Relaxed structures from a DFT study of Mg at the Σ7 (321)[-111] symmetric tilt grain boundary in fcc Cu

They can include metastable forms and reference structures, such as a clean host or a free molecule. Learned potentials proposed many of the starting structures, and made any amorphous part.

A periodic cell (Cu199Mg), relaxed in r2SCAN with the first 32 atoms held:
200
Lattice="8.2576 -3.8621 0 8.2576 7.7243 0 0 0 24.3917" pbc="T T T"
Cu 5.228 -0.902 0.662
Cu 3.164 2.96 0.662
Cu 9.357 2.96 0.662
Cu 7.293 6.822 0.662
Cu 3.298 0.558 1.048
Cu 9.491 0.558 1.048
Cu 7.427 4.42 1.048
Cu 13.62 4.42 1.048
Cu 9.492 -2.159 1.667
Cu 7.427 1.703 1.667
Cu 13.621 1.704 1.667
Cu 11.556 5.566 1.667
Cu 7.43 -0.774 1.836
Cu 5.365 3.088 1.836
Cu 11.559 3.088 1.836
Cu 9.494 6.95 1.836
Cu 4.968 -0.919 22.712
Cu 11.162 -0.919 22.712
Cu 9.097 2.943 22.712
Cu 15.29 2.943 22.712
Cu 6.919 -2.384 23.582
Cu 4.854 1.478 23.582
Cu 11.048 1.478 23.582
Cu 8.983 5.34 23.582
Cu 0.879 0.191 23.867
Cu 7.073 0.191 23.867
Cu 5.008 4.053 23.867
Cu 11.202 4.053 23.867
Cu 2.865 -1.233 23.986
Cu 9.059 -1.233 23.986
Cu 6.994 2.629 23.986
Cu 13.188 2.629 23.986
Cu 7.426 -3.178 2.495
Cu 5.362 0.684 2.495
Cu 11.555 0.684 2.494
Cu 9.491 4.547 2.494
Cu 5.379 -1.778 3.004
Cu 3.314 2.083 3.006
Cu 9.507 2.083 3.003
Cu 7.443 5.946 3.004
Cu 3.278 -0.411 3.413
Cu 9.47 -0.412 3.412
Cu 7.405 3.45 3.41
Cu 13.6 3.451 3.412
Cu 1.225 0.92 3.947
Cu 7.417 0.919 3.943
Cu 5.352 4.78 3.945
Cu 11.547 4.783 3.944
Cu 7.425 -1.53 4.375
Cu 5.36 2.331 4.376
Cu 11.554 2.332 4.373
Cu 9.49 6.196 4.374
Cu 5.341 -0.139 4.885
Cu 11.533 -0.142 4.884
Cu 9.469 3.722 4.88
Cu 15.664 3.722 4.884
Cu 3.282 1.233 5.369
Cu 9.475 1.234 5.36
Cu 7.409 5.094 5.36
Cu 13.604 5.096 5.363
Cu 3.276 -1.252 5.81
Cu 9.468 -1.253 5.811
Cu 7.403 2.609 5.805
Cu 13.598 2.609 5.807
Cu 1.212 0.114 6.311
Cu 7.404 0.115 6.306
Cu 5.339 3.973 6.309
Cu 11.534 3.977 6.306
Cu 7.394 -2.352 6.796
Cu 5.329 1.507 6.802
Cu 11.526 1.509 6.792
Cu 9.458 5.37 6.789
Cu 5.333 -0.957 7.259
Cu 3.267 2.905 7.26
Cu 9.462 2.906 7.253
Cu 7.398 6.764 7.254
Cu 9.464 0.404 7.737
Cu 7.394 4.262 7.739
Cu 13.589 4.26 7.742
Cu 3.268 0.393 7.758
Cu 9.446 -2.095 8.184
Cu 7.388 1.776 8.173
Cu 13.583 1.771 8.178
Cu 11.508 5.631 8.178
Cu 7.394 -0.707 8.706
Cu 5.331 3.143 8.713
Cu 11.522 3.144 8.697
Cu 9.457 6.997 8.704
Cu 7.362 -3.16 9.237
Cu 11.508 0.721 9.241
Cu 9.411 4.571 9.231
Cu 5.298 0.704 9.257
Cu 5.319 -1.763 9.585
Cu 3.278 2.106 9.586
Cu 9.47 2.111 9.591
Cu 7.396 5.971 9.595
Cu 3.245 -0.506 10.143
Cu 9.473 -0.48 10.08
Cu 7.377 3.39 10.107
Cu 13.565 3.368 10.111
Cu 1.182 0.899 10.508
Cu 7.361 0.984 10.505
Cu 5.306 4.797 10.518
Cu 11.446 4.773 10.502
Cu 5.436 2.416 11.444
Cu 11.628 2.4 11.44
Cu 9.556 6.252 11.447
Mg 7.479 -1.443 11.587
Cu 11.477 -0.157 11.683
Cu 5.209 -0.141 11.701
Cu 15.568 3.641 11.705
Cu 9.397 3.665 11.682
Cu 9.456 1.213 11.768
Cu 3.243 1.275 11.769
Cu 7.413 5.081 11.776
Cu 13.485 5.073 11.756
Cu 1.013 0.871 12.889
Cu 7.165 0.938 12.876
Cu 5.116 4.749 12.868
Cu 11.274 4.73 12.871
Cu 2.977 -0.573 13.224
Cu 7.082 3.321 13.28
Cu 13.267 3.295 13.265
Cu 9.214 -0.504 13.353
Cu 5.032 -1.73 13.861
Cu 2.975 2.141 13.885
Cu 9.152 2.14 13.874
Cu 7.075 5.995 13.876
Cu 7.077 -3.125 14.081
Cu 5.009 0.748 14.085
Cu 11.228 0.771 14.087
Cu 9.124 4.611 14.074
Cu 7.089 -0.692 14.695
Cu 5.02 3.169 14.716
Cu 11.204 3.171 14.722
Cu 9.145 7.015 14.71
Cu 9.121 -2.097 15.224
Cu 7.056 1.774 15.227
Cu 13.253 1.774 15.226
Cu 11.187 5.634 15.206
Cu 2.951 0.396 15.621
Cu 7.083 4.268 15.644
Cu 13.277 4.268 15.632
Cu 9.146 0.419 15.665
Cu 5.007 -0.93 16.148
Cu 11.195 -0.925 16.159
Cu 9.133 2.937 16.161
Cu 15.328 2.934 16.16
Cu 7.056 -2.336 16.59
Cu 4.988 1.522 16.591
Cu 11.189 1.529 16.601
Cu 9.125 5.386 16.593
Cu 0.876 0.134 17.098
Cu 7.065 0.134 17.1
Cu 5.003 3.997 17.104
Cu 11.199 4.003 17.101
Cu 2.933 -1.235 17.573
Cu 9.122 -1.236 17.584
Cu 7.058 2.625 17.584
Cu 13.254 2.629 17.582
Cu 2.93 1.25 18.019
Cu 9.123 1.254 18.033
Cu 7.061 5.113 18.026
Cu 13.255 5.115 18.022
Cu 4.987 -0.115 18.52
Cu 11.18 -0.114 18.525
Cu 9.118 3.749 18.525
Cu 15.312 3.749 18.523
Cu 7.057 -1.508 19.01
Cu 4.991 2.353 19.009
Cu 11.187 2.357 19.012
Cu 9.124 6.217 19.008
Cu 9.114 -2.904 19.471
Cu 7.048 0.958 19.473
Cu 13.243 0.959 19.471
Cu 11.18 4.823 19.47
Cu 2.916 -0.394 19.958
Cu 9.108 -0.394 19.963
Cu 7.044 3.468 19.962
Cu 13.239 3.47 19.961
Cu 4.986 -1.767 20.388
Cu 2.92 2.094 20.388
Cu 9.114 2.095 20.392
Cu 7.051 5.957 20.388
Cu 7.036 -3.137 20.917
Cu 4.971 0.724 20.916
Cu 11.164 0.725 20.917
Cu 9.101 4.587 20.916
Cu 7.058 -0.704 21.455
Cu 4.993 3.159 21.453
Cu 11.187 3.16 21.454
Cu 9.123 7.021 21.454
Cu 9.087 -2.096 21.798
Cu 7.022 1.766 21.798
Cu 13.216 1.767 21.797
Cu 11.152 5.63 21.797
Cu 2.907 0.5 22.332
Cu 9.1 0.501 22.334
Cu 7.035 4.363 22.332
Cu 13.228 4.363 22.333

A periodic cell (Cu199Mg), relaxed in r2SCAN with the first 32 atoms held:
200
Lattice="8.2576 -3.8621 0 8.2576 7.7243 0 0 0 24.3917" pbc="T T T"
Cu 5.228 -0.902 0.662
Cu 3.164 2.96 0.662
Cu 9.357 2.96 0.662
Cu 7.293 6.822 0.662
Cu 3.298 0.558 1.048
Cu 9.491 0.558 1.048
Cu 7.427 4.42 1.048
Cu 13.62 4.42 1.048
Cu 9.492 -2.159 1.667
Cu 7.427 1.703 1.667
Cu 13.621 1.704 1.667
Cu 11.556 5.566 1.667
Cu 7.43 -0.774 1.836
Cu 5.365 3.088 1.836
Cu 11.559 3.088 1.836
Cu 9.494 6.95 1.836
Cu 4.968 -0.919 22.712
Cu 11.162 -0.919 22.712
Cu 9.097 2.943 22.712
Cu 15.29 2.943 22.712
Cu 6.919 -2.384 23.582
Cu 4.854 1.478 23.582
Cu 11.048 1.478 23.582
Cu 8.983 5.34 23.582
Cu 0.879 0.191 23.867
Cu 7.073 0.191 23.867
Cu 5.008 4.053 23.867
Cu 11.202 4.053 23.867
Cu 2.865 -1.233 23.986
Cu 9.059 -1.233 23.986
Cu 6.994 2.629 23.986
Cu 13.188 2.629 23.986
Cu 7.427 -3.175 2.494
Cu 5.362 0.688 2.493
Cu 11.555 0.686 2.494
Cu 9.49 4.551 2.493
Cu 5.379 -1.773 3.001
Cu 3.314 2.087 3.006
Cu 9.508 2.089 3.001
Cu 7.443 5.948 3.004
Cu 3.277 -0.405 3.412
Cu 9.472 -0.406 3.411
Cu 7.405 3.455 3.41
Cu 13.599 3.456 3.409
Cu 1.226 0.928 3.95
Cu 7.419 0.928 3.943
Cu 5.353 4.787 3.945
Cu 11.546 4.791 3.944
Cu 7.427 -1.519 4.37
Cu 5.361 2.34 4.377
Cu 11.554 2.341 4.371
Cu 9.489 6.205 4.376
Cu 5.342 -0.128 4.88
Cu 11.536 -0.131 4.885
Cu 9.469 3.734 4.877
Cu 15.665 3.73 4.88
Cu 3.285 1.245 5.371
Cu 9.477 1.245 5.357
Cu 7.409 5.102 5.361
Cu 13.604 5.108 5.354
Cu 3.275 -1.236 5.807
Cu 9.472 -1.238 5.81
Cu 7.404 2.621 5.808
Cu 13.597 2.62 5.801
Cu 1.215 0.13 6.318
Cu 7.407 0.133 6.303
Cu 5.341 3.987 6.314
Cu 11.532 3.993 6.302
Cu 7.398 -2.337 6.779
Cu 5.334 1.524 6.804
Cu 11.527 1.526 6.792
Cu 9.457 5.389 6.793
Cu 5.331 -0.939 7.246
Cu 9.463 2.924 7.242
Cu 7.4 6.776 7.246
Cu 3.272 2.923 7.265
Cu 9.467 0.42 7.737
Cu 7.396 4.27 7.748
Cu 13.586 4.275 7.723
Cu 3.276 0.418 7.759
Cu 9.455 -2.067 8.186
Cu 7.388 1.791 8.187
Cu 13.583 1.79 8.175
Cu 11.507 5.657 8.174
Cu 7.392 -0.688 8.678
Cu 5.333 3.162 8.721
Cu 11.526 3.17 8.698
Cu 9.464 7.037 8.722
Cu 7.365 -3.153 9.187
Cu 11.501 0.742 9.243
Cu 9.422 4.593 9.229
Cu 5.313 0.729 9.263
Cu 5.308 -1.748 9.562
Cu 3.273 2.125 9.599
Cu 9.465 2.139 9.563
Cu 7.402 5.985 9.58
Cu 3.252 -0.458 10.136
Cu 9.452 -0.441 10.117
Cu 7.386 3.39 10.14
Cu 13.578 3.403 10.099
Cu 1.149 0.987 10.54
Cu 7.401 0.951 10.537
Cu 5.324 4.824 10.51
Cu 11.477 4.814 10.503
Cu 7.347 -1.495 11.108
Cu 5.436 2.414 11.405
Cu 11.685 2.451 11.436
Cu 9.557 6.274 11.35
Cu 11.521 -0.135 11.648
Cu 5.268 -0.152 11.694
Cu 9.406 3.737 11.672
Cu 15.563 3.723 11.658
Cu 3.256 1.272 11.793
Cu 9.546 1.339 11.756
Cu 7.413 5.148 11.773
Cu 13.539 5.123 11.766
Cu 1.015 0.608 12.885
Cu 7.124 0.953 12.878
Cu 11.305 4.709 12.869
Cu 5.124 4.769 12.867
Mg 9.077 -0.754 12.958
Cu 3.031 -0.619 13.22
Cu 7.09 3.341 13.243
Cu 13.306 3.317 13.263
Cu 5.044 -1.762 13.9
Cu 2.966 2.089 13.916
Cu 9.128 2.138 13.874
Cu 7.099 6.016 13.886
Cu 11.19 0.728 14.043
Cu 7.104 -3.106 14.081
Cu 5.006 0.716 14.103
Cu 9.14 4.603 14.081
Cu 7.058 -0.683 14.742
Cu 11.209 3.134 14.704
Cu 5.014 3.157 14.692
Cu 9.161 6.972 14.795
Cu 9.122 -2.127 15.214
Cu 7.053 1.776 15.218
Cu 13.251 1.756 15.211
Cu 11.195 5.598 15.218
Cu 2.955 0.366 15.644
Cu 9.144 0.379 15.606
Cu 13.283 4.237 15.642
Cu 7.085 4.26 15.631
Cu 4.997 -0.952 16.177
Cu 11.194 -0.942 16.158
Cu 9.135 2.913 16.16
Cu 15.327 2.915 16.178
Cu 7.059 -2.35 16.596
Cu 4.991 1.512 16.588
Cu 11.185 1.501 16.581
Cu 9.126 5.351 16.622
Cu 0.875 0.12 17.128
Cu 7.069 0.132 17.107
Cu 5.006 3.983 17.093
Cu 11.201 3.972 17.1
Cu 2.927 -1.258 17.587
Cu 9.123 -1.247 17.573
Cu 7.061 2.618 17.58
Cu 13.251 2.605 17.581
Cu 2.932 1.239 18.024
Cu 9.127 1.236 18.02
Cu 7.059 5.096 18.032
Cu 13.253 5.094 18.028
Cu 4.988 -0.125 18.525
Cu 11.184 -0.127 18.521
Cu 9.119 3.728 18.532
Cu 15.308 3.736 18.531
Cu 7.057 -1.516 19.008
Cu 4.994 2.344 19.006
Cu 11.187 2.338 19.007
Cu 9.12 6.203 19.023
Cu 9.113 -2.909 19.478
Cu 13.243 0.945 19.472
Cu 7.051 0.952 19.473
Cu 11.178 4.807 19.473
Cu 2.915 -0.402 19.961
Cu 9.11 -0.402 19.957
Cu 7.044 3.458 19.965
Cu 13.236 3.457 19.963
Cu 4.985 -1.776 20.389
Cu 2.922 2.088 20.389
Cu 9.115 2.084 20.391
Cu 7.047 5.948 20.394
Cu 7.035 -3.142 20.918
Cu 4.972 0.718 20.915
Cu 11.165 0.717 20.915
Cu 9.099 4.579 20.92
Cu 7.058 -0.709 21.453
Cu 4.994 3.152 21.455
Cu 11.186 3.152 21.455
Cu 9.122 7.016 21.457
Cu 9.087 -2.099 21.8
Cu 7.023 1.76 21.8
Cu 13.214 1.76 21.8
Cu 11.151 5.624 21.798
Cu 2.907 0.499 22.332
Cu 9.1 0.497 22.332
Cu 7.034 4.36 22.335
Cu 13.228 4.36 22.332

A periodic cell (Cu199Mg), relaxed in r2SCAN with the first 32 atoms held:
200
Lattice="8.2576 -3.8621 0 8.2576 7.7243 0 0 0 24.3917" pbc="T T T"
Cu 5.228 -0.902 0.662
Cu 3.164 2.96 0.662
Cu 9.357 2.96 0.662
Cu 7.293 6.822 0.662
Cu 3.298 0.558 1.048
Cu 9.491 0.558 1.048
Cu 7.427 4.42 1.048
Cu 13.62 4.42 1.048
Cu 9.492 -2.159 1.667
Cu 7.427 1.703 1.667
Cu 13.621 1.704 1.667
Cu 11.556 5.566 1.667
Cu 7.43 -0.774 1.836
Cu 5.365 3.088 1.836
Cu 11.559 3.088 1.836
Cu 9.494 6.95 1.836
Cu 4.968 -0.919 22.712
Cu 11.162 -0.919 22.712
Cu 9.097 2.943 22.712
Cu 15.29 2.943 22.712
Cu 6.919 -2.384 23.582
Cu 4.854 1.478 23.582
Cu 11.048 1.478 23.582
Cu 8.983 5.34 23.582
Cu 0.879 0.191 23.867
Cu 7.073 0.191 23.867
Cu 5.008 4.053 23.867
Cu 11.202 4.053 23.867
Cu 2.865 -1.233 23.986
Cu 9.059 -1.233 23.986
Cu 6.994 2.629 23.986
Cu 13.188 2.629 23.986
Cu 7.431 -3.181 2.495
Cu 5.367 0.681 2.498
Cu 11.56 0.682 2.494
Cu 9.496 4.543 2.497
Cu 5.386 -1.783 3.004
Cu 3.322 2.079 3.004
Cu 9.514 2.079 3.005
Cu 7.451 5.94 3.005
Cu 3.288 -0.418 3.413
Cu 9.481 -0.416 3.411
Cu 7.417 3.445 3.415
Cu 13.611 3.446 3.41
Cu 1.237 0.912 3.943
Cu 7.431 0.914 3.946
Cu 5.367 4.775 3.944
Cu 11.56 4.775 3.944
Cu 7.44 -1.536 4.373
Cu 5.377 2.325 4.377
Cu 11.569 2.326 4.372
Cu 9.505 6.185 4.377
Cu 5.36 -0.15 4.886
Cu 11.553 -0.148 4.88
Cu 9.489 3.713 4.887
Cu 15.682 3.713 4.882
Cu 3.303 1.221 5.36
Cu 9.495 1.223 5.362
Cu 7.432 5.084 5.366
Cu 13.625 5.086 5.362
Cu 3.299 -1.267 5.808
Cu 9.492 -1.264 5.803
Cu 7.428 2.598 5.813
Cu 13.621 2.601 5.802
Cu 1.237 0.101 6.307
Cu 7.431 0.102 6.31
Cu 5.368 3.964 6.309
Cu 11.56 3.965 6.31
Cu 7.424 -2.366 6.789
Cu 5.361 1.493 6.796
Cu 11.553 1.499 6.785
Cu 9.489 5.356 6.8
Cu 3.3 2.889 7.245
Cu 5.364 -0.975 7.262
Cu 9.493 2.889 7.262
Cu 7.431 6.753 7.253
Cu 3.3 0.377 7.738
Cu 9.494 0.382 7.742
Cu 13.624 4.248 7.743
Cu 7.431 4.243 7.753
Cu 9.485 -2.105 8.172
Cu 7.425 1.754 8.186
Cu 13.619 1.763 8.166
Cu 11.552 5.618 8.184
Cu 7.431 -0.737 8.704
Cu 5.37 3.121 8.703
Cu 11.561 3.132 8.704
Cu 9.498 6.99 8.706
Cu 7.405 -3.172 9.229
Cu 5.336 0.685 9.239
Cu 11.542 0.691 9.204
Cu 9.471 4.553 9.251
Cu 5.376 -1.781 9.604
Cu 3.305 2.074 9.566
Cu 9.51 2.078 9.596
Cu 7.443 5.95 9.585
Cu 3.293 -0.505 10.122
Cu 9.484 -0.504 10.12
Cu 7.43 3.346 10.135
Cu 13.615 3.361 10.117
Cu 1.218 0.918 10.502
Cu 7.402 0.901 10.512
Cu 5.375 4.78 10.48
Cu 11.547 4.774 10.518
Cu 7.505 -1.501 11.339
Cu 11.653 2.355 11.335
Cu 5.466 2.369 11.367
Cu 9.61 6.25 11.382
Cu 11.54 -0.196 11.572
Cu 5.296 -0.204 11.676
Cu 9.46 3.657 11.673
Cu 15.627 3.663 11.651
Cu 3.313 1.238 11.773
Cu 9.481 1.22 11.796
Cu 7.493 5.095 11.779
Cu 13.637 5.073 11.803
Cu 0.956 0.864 12.843
Cu 5.167 4.763 12.808
Cu 7.145 0.894 12.86
Cu 11.284 4.771 12.865
Cu 2.905 -0.555 13.239
Cu 9.03 -0.619 13.206
Cu 7.015 3.298 13.214
Cu 13.175 3.28 13.257
Cu 7.033 6.049 13.847
Cu 4.959 -1.7 13.868
Mg 11.154 0.843 13.948
Cu 2.882 2.112 13.865
Cu 9.035 2.22 13.87
Cu 7.015 -3.077 14.019
Cu 4.955 0.77 14.04
Cu 9.084 4.674 14.021
Cu 7.01 -0.677 14.71
Cu 4.974 3.173 14.685
Cu 9.09 7.06 14.71
Cu 11.126 3.271 14.767
Cu 9.063 -2.07 15.203
Cu 6.992 1.782 15.21
Cu 13.235 1.804 15.225
Cu 11.135 5.687 15.22
Cu 2.908 0.425 15.634
Cu 9.074 0.421 15.625
Cu 7.049 4.281 15.593
Cu 13.238 4.293 15.624
Cu 15.297 2.959 16.146
Cu 4.959 -0.908 16.156
Cu 11.148 -0.915 16.151
Cu 9.084 2.945 16.164
Cu 7.017 -2.321 16.585
Cu 4.945 1.541 16.584
Cu 11.144 1.556 16.609
Cu 9.083 5.399 16.579
Cu 0.842 0.155 17.095
Cu 7.02 0.152 17.101
Cu 4.962 4.014 17.077
Cu 11.161 4.031 17.12
Cu 2.895 -1.215 17.583
Cu 9.086 -1.22 17.572
Cu 7.018 2.643 17.568
Cu 13.22 2.648 17.575
Cu 2.898 1.264 18.027
Cu 9.088 1.261 18.023
Cu 7.027 5.124 18.002
Cu 13.225 5.132 18.022
Cu 4.956 -0.099 18.524
Cu 11.151 -0.102 18.518
Cu 9.085 3.76 18.523
Cu 15.283 3.759 18.515
Cu 7.032 -1.496 19.006
Cu 4.965 2.369 19.001
Cu 11.159 2.37 19.017
Cu 9.094 6.226 19.002
Cu 9.089 -2.893 19.467
Cu 7.024 0.972 19.468
Cu 13.22 0.971 19.458
Cu 11.155 4.835 19.477
Cu 2.893 -0.385 19.964
Cu 9.088 -0.386 19.958
Cu 7.022 3.479 19.952
Cu 13.218 3.479 19.957
Cu 4.968 -1.758 20.389
Cu 2.902 2.103 20.388
Cu 9.094 2.101 20.389
Cu 7.031 5.962 20.381
Cu 7.021 -3.133 20.914
Cu 4.956 0.733 20.917
Cu 11.15 0.73 20.915
Cu 9.084 4.593 20.917
Cu 4.983 3.167 21.446
Cu 9.111 7.026 21.449
Cu 7.048 -0.697 21.45
Cu 11.177 3.165 21.455
Cu 9.076 -2.092 21.797
Cu 7.012 1.772 21.797
Cu 13.207 1.771 21.794
Cu 11.141 5.633 21.801
Cu 2.899 0.503 22.333
Cu 9.093 0.502 22.332
Cu 7.028 4.364 22.33
Cu 13.222 4.365 22.332

A periodic cell (Cu199Mg), relaxed in r2SCAN with the first 32 atoms held:
200
Lattice="8.2576 -3.8621 0 8.2576 7.7243 0 0 0 24.3917" pbc="T T T"
Cu 5.228 -0.902 0.662
Cu 3.164 2.96 0.662
Cu 9.357 2.96 0.662
Cu 7.293 6.822 0.662
Cu 3.298 0.558 1.048
Cu 9.491 0.558 1.048
Cu 7.427 4.42 1.048
Cu 13.62 4.42 1.048
Cu 9.492 -2.159 1.667
Cu 7.427 1.703 1.667
Cu 13.621 1.704 1.667
Cu 11.556 5.566 1.667
Cu 7.43 -0.774 1.836
Cu 5.365 3.088 1.836
Cu 11.559 3.088 1.836
Cu 9.494 6.95 1.836
Cu 4.968 -0.919 22.712
Cu 11.162 -0.919 22.712
Cu 9.097 2.943 22.712
Cu 15.29 2.943 22.712
Cu 6.919 -2.384 23.582
Cu 4.854 1.478 23.582
Cu 11.048 1.478 23.582
Cu 8.983 5.34 23.582
Cu 0.879 0.191 23.867
Cu 7.073 0.191 23.867
Cu 5.008 4.053 23.867
Cu 11.202 4.053 23.867
Cu 2.865 -1.233 23.986
Cu 9.059 -1.233 23.986
Cu 6.994 2.629 23.986
Cu 13.188 2.629 23.986
Cu 7.43 -3.18 2.495
Cu 5.366 0.684 2.495
Cu 11.561 0.682 2.496
Cu 9.495 4.545 2.493
Cu 5.385 -1.781 3.003
Cu 3.322 2.082 3.004
Cu 9.516 2.082 3.002
Cu 7.45 5.941 3.005
Cu 3.287 -0.414 3.409
Cu 9.482 -0.414 3.41
Cu 7.417 3.448 3.413
Cu 13.611 3.447 3.412
Cu 1.236 0.914 3.942
Cu 7.43 0.918 3.942
Cu 5.368 4.778 3.948
Cu 11.56 4.776 3.94
Cu 7.439 -1.534 4.37
Cu 5.377 2.33 4.377
Cu 11.571 2.33 4.37
Cu 9.503 6.189 4.371
Cu 5.357 -0.144 4.879
Cu 11.554 -0.144 4.885
Cu 9.489 3.72 4.882
Cu 15.681 3.714 4.882
Cu 3.301 1.229 5.359
Cu 9.496 1.232 5.355
Cu 7.432 5.088 5.369
Cu 13.624 5.087 5.359
Cu 3.294 -1.263 5.796
Cu 9.49 -1.259 5.799
Cu 7.429 2.606 5.81
Cu 13.624 2.602 5.81
Cu 1.233 0.105 6.303
Cu 7.426 0.109 6.299
Cu 5.369 3.968 6.319
Cu 11.562 3.97 6.305
Cu 7.422 -2.365 6.785
Cu 5.36 1.504 6.794
Cu 11.558 1.509 6.784
Cu 9.487 5.366 6.796
Cu 5.354 -0.973 7.244
Cu 3.3 2.895 7.256
Cu 9.498 2.903 7.254
Cu 7.43 6.758 7.263
Cu 3.296 0.382 7.721
Cu 9.492 0.397 7.717
Cu 13.629 4.248 7.746
Cu 7.433 4.25 7.76
Cu 9.482 -2.099 8.165
Cu 7.423 1.768 8.178
Cu 13.622 1.762 8.185
Cu 11.551 5.62 8.168
Cu 7.41 -0.732 8.67
Cu 5.365 3.131 8.73
Cu 11.57 3.142 8.709
Cu 9.496 7.007 8.709
Cu 5.329 0.686 9.217
Cu 11.542 0.702 9.204
Cu 9.477 4.568 9.244
Cu 7.415 -3.157 9.25
Cu 5.379 -1.781 9.585
Cu 3.301 2.061 9.583
Cu 9.518 2.096 9.579
Cu 7.451 5.96 9.597
Cu 3.297 -0.509 10.083
Cu 9.441 -0.469 10.052
Cu 7.438 3.36 10.144
Cu 13.623 3.36 10.127
Cu 7.386 0.895 10.485
Cu 1.242 0.951 10.518
Cu 5.369 4.788 10.526
Cu 11.555 4.799 10.513
Cu 7.566 -1.471 11.418
Cu 5.502 2.331 11.359
Cu 11.65 2.432 11.401
Cu 9.618 6.273 11.391
Cu 5.346 -0.225 11.648
Mg 11.449 -0.233 11.734
Cu 9.453 3.704 11.669
Cu 15.658 3.684 11.67
Cu 3.361 1.118 11.804
Cu 9.401 1.279 11.767
Cu 7.472 5.117 11.795
Cu 13.667 5.086 11.784
Cu 9.236 -2.938 12.866
Cu 7.152 0.886 12.857
Cu 13.404 0.963 12.887
Cu 11.299 4.765 12.862
Cu 7.048 3.294 13.213
Cu 2.875 -0.579 13.313
Cu 9.106 -0.52 13.301
Cu 13.237 3.333 13.275
Cu 4.968 -1.711 13.864
Cu 2.894 2.096 13.909
Cu 9.112 2.152 13.879
Cu 7.059 6.05 13.874
Cu 7.039 -3.071 14.038
Cu 4.962 0.757 14.03
Cu 9.1 4.639 14.039
Cu 11.168 0.763 14.157
Cu 7.02 -0.677 14.717
Cu 4.962 3.177 14.67
Cu 11.166 3.183 14.712
Cu 9.093 7.056 14.725
Cu 9.067 -2.076 15.231
Cu 7.006 1.787 15.197
Cu 13.217 1.792 15.226
Cu 11.139 5.628 15.23
Cu 7.045 4.276 15.598
Cu 13.243 4.282 15.632
Cu 2.913 0.396 15.661
Cu 9.098 0.422 15.652
Cu 4.962 -0.922 16.154
Cu 11.156 -0.92 16.168
Cu 9.095 2.949 16.154
Cu 15.288 2.95 16.16
Cu 7.019 -2.325 16.594
Cu 4.955 1.535 16.572
Cu 11.151 1.543 16.612
Cu 9.081 5.395 16.587
Cu 0.839 0.145 17.109
Cu 7.03 0.15 17.097
Cu 4.973 4.004 17.083
Cu 11.165 4.005 17.105
Cu 2.897 -1.234 17.589
Cu 9.09 -1.225 17.588
Cu 7.028 2.637 17.563
Cu 13.223 2.637 17.583
Cu 2.903 1.259 18.027
Cu 9.093 1.262 18.029
Cu 7.03 5.117 18.011
Cu 13.224 5.121 18.024
Cu 4.961 -0.106 18.518
Cu 11.157 -0.106 18.526
Cu 9.09 3.755 18.521
Cu 15.283 3.755 18.525
Cu 7.032 -1.499 19.01
Cu 4.971 2.361 18.998
Cu 11.163 2.363 19.018
Cu 9.095 6.22 19.009
Cu 9.092 -2.898 19.474
Cu 7.027 0.967 19.467
Cu 13.223 0.964 19.464
Cu 11.156 4.825 19.474
Cu 2.896 -0.389 19.961
Cu 9.09 -0.388 19.964
Cu 7.025 3.473 19.953
Cu 13.22 3.474 19.962
Cu 4.968 -1.763 20.389
Cu 2.906 2.099 20.389
Cu 9.097 2.099 20.391
Cu 7.032 5.958 20.386
Cu 7.022 -3.134 20.918
Cu 4.958 0.728 20.913
Cu 11.152 0.728 20.919
Cu 9.086 4.589 20.917
Cu 4.985 3.162 21.448
Cu 7.049 -0.699 21.452
Cu 11.179 3.162 21.457
Cu 9.113 7.023 21.453
Cu 9.078 -2.094 21.8
Cu 7.012 1.769 21.797
Cu 13.208 1.767 21.797
Cu 11.142 5.63 21.799
Cu 2.901 0.502 22.333
Cu 9.093 0.502 22.335
Cu 7.029 4.362 22.331
Cu 13.223 4.364 22.334
